Relaxed surfaces of HfTi2N3 (Immm)

Miller indices refer to the conventional cell with roughly a = 3.1 Å, b = 9.2 Å, c = 4.3 Å. A slab's termination, or an adsorbate's site, needn't be the most stable one. Unless it was free, the lattice is the bulk crystal's, which may come from another functional.

A (001) slab (4 Hf, 12 N and 8 Ti atoms), relaxed in r2SCAN:
24
Lattice="3.0766 0 0 0 9.2271 0 0 0 21.5197" pbc="T T F"
N 1.538 1.579 7.472
N 1.538 4.614 7.472
N 1.538 7.648 7.472
Hf 0 0 7.562
Ti 0 3.119 7.659
Ti 0 6.109 7.659
N 0 0 9.6
Ti 1.538 1.594 9.734
N 0 3.039 9.668
Hf 1.538 4.614 9.713
N 0 6.188 9.668
Ti 1.538 7.634 9.734
Hf 0 0 11.807
Ti 0 3.02 11.786
Ti 0 6.207 11.786
N 1.538 1.574 11.852
N 1.538 4.614 11.92
N 1.538 7.653 11.852
Ti 1.538 1.495 13.861
Ti 1.538 7.732 13.861
N 0 0 14.048
N 0 3.035 14.048
Hf 1.538 4.614 13.957
N 0 6.192 14.048

A (001) slab with H added as an adsorbate (1 H, 8 Hf, 24 N and 16 Ti atoms), relaxed in r2SCAN with the first 24 atoms held:
49
Lattice="6.1533 0 0 0 9.2271 0 0 0 21.5197" pbc="T T F"
N 1.538 1.579 6.222
N 4.615 1.579 6.222
N 1.538 4.614 6.222
N 4.615 4.614 6.222
N 1.538 7.648 6.222
N 4.615 7.648 6.222
Hf 0 0 6.312
Hf 3.077 0 6.312
Ti 0 3.119 6.409
Ti 3.077 3.119 6.409
Ti 0 6.109 6.409
Ti 3.077 6.109 6.409
N 0 0 8.35
N 3.077 0 8.35
N 0 3.039 8.418
N 3.077 3.039 8.418
N 0 6.188 8.418
N 3.077 6.188 8.418
Ti 1.538 1.594 8.484
Ti 4.615 1.594 8.484
Hf 1.538 4.614 8.463
Hf 4.615 4.614 8.463
Ti 1.538 7.634 8.484
Ti 4.615 7.634 8.484
Hf 0 0 10.55
Hf 3.077 0 10.55
N 1.538 1.574 10.609
N 4.615 1.588 10.607
Ti 0.032 3.055 10.56
Ti 3.044 3.055 10.559
Ti 0.032 6.172 10.56
Ti 3.044 6.172 10.56
N 4.615 7.639 10.607
N 1.538 7.653 10.609
N 1.538 4.613 10.658
N 4.615 4.613 10.676
Ti 1.538 1.497 12.613
Ti 4.615 1.49 12.599
Ti 1.538 7.729 12.613
Ti 4.615 7.737 12.599
Hf 4.615 4.613 12.721
N 3.078 -0.001 12.784
N 6.152 0 12.784
N 3.082 3.031 12.759
N 6.148 3.031 12.758
N 3.081 6.196 12.759
N 6.148 6.196 12.759
Hf 1.538 4.613 12.956
H 1.536 4.611 14.86

A (001) slab with H added as an adsorbate (1 H, 8 Hf, 24 N and 16 Ti atoms), relaxed in r2SCAN with the first 24 atoms held:
49
Lattice="6.1533 0 0 0 9.2271 0 0 0 21.5197" pbc="T T F"
N 1.538 1.579 6.222
N 4.615 1.579 6.222
N 1.538 4.614 6.222
N 4.615 4.614 6.222
N 1.538 7.648 6.222
N 4.615 7.648 6.222
Hf 0 0 6.312
Hf 3.077 0 6.312
Ti 0 3.119 6.409
Ti 3.077 3.119 6.409
Ti 0 6.109 6.409
Ti 3.077 6.109 6.409
N 0 0 8.35
N 3.077 0 8.35
N 0 3.039 8.418
N 3.077 3.039 8.418
N 0 6.188 8.418
N 3.077 6.188 8.418
Ti 1.538 1.594 8.484
Ti 4.615 1.594 8.484
Hf 1.538 4.614 8.463
Hf 4.615 4.614 8.463
Ti 1.538 7.634 8.484
Ti 4.615 7.634 8.484
Hf 0 0 10.547
Hf 3.077 0 10.534
Ti 0 3.04 10.545
Ti 0 6.188 10.545
N 1.542 1.579 10.598
N 4.612 1.579 10.598
Ti 3.077 3.06 10.578
Ti 3.077 6.167 10.578
N 1.542 7.648 10.598
N 4.612 7.648 10.598
N 1.538 4.614 10.711
N 4.615 4.614 10.711
Ti 1.544 1.494 12.591
Ti 4.609 1.494 12.591
N 0 2.954 12.638
N 0 6.273 12.638
Ti 1.544 7.733 12.591
Ti 4.609 7.733 12.591
N 0 0 12.777
N 3.077 0 12.779
N 3.077 3.046 12.833
Hf 1.497 4.614 12.847
Hf 4.657 4.614 12.847
N 3.077 6.181 12.833
H 0 4.614 14.4
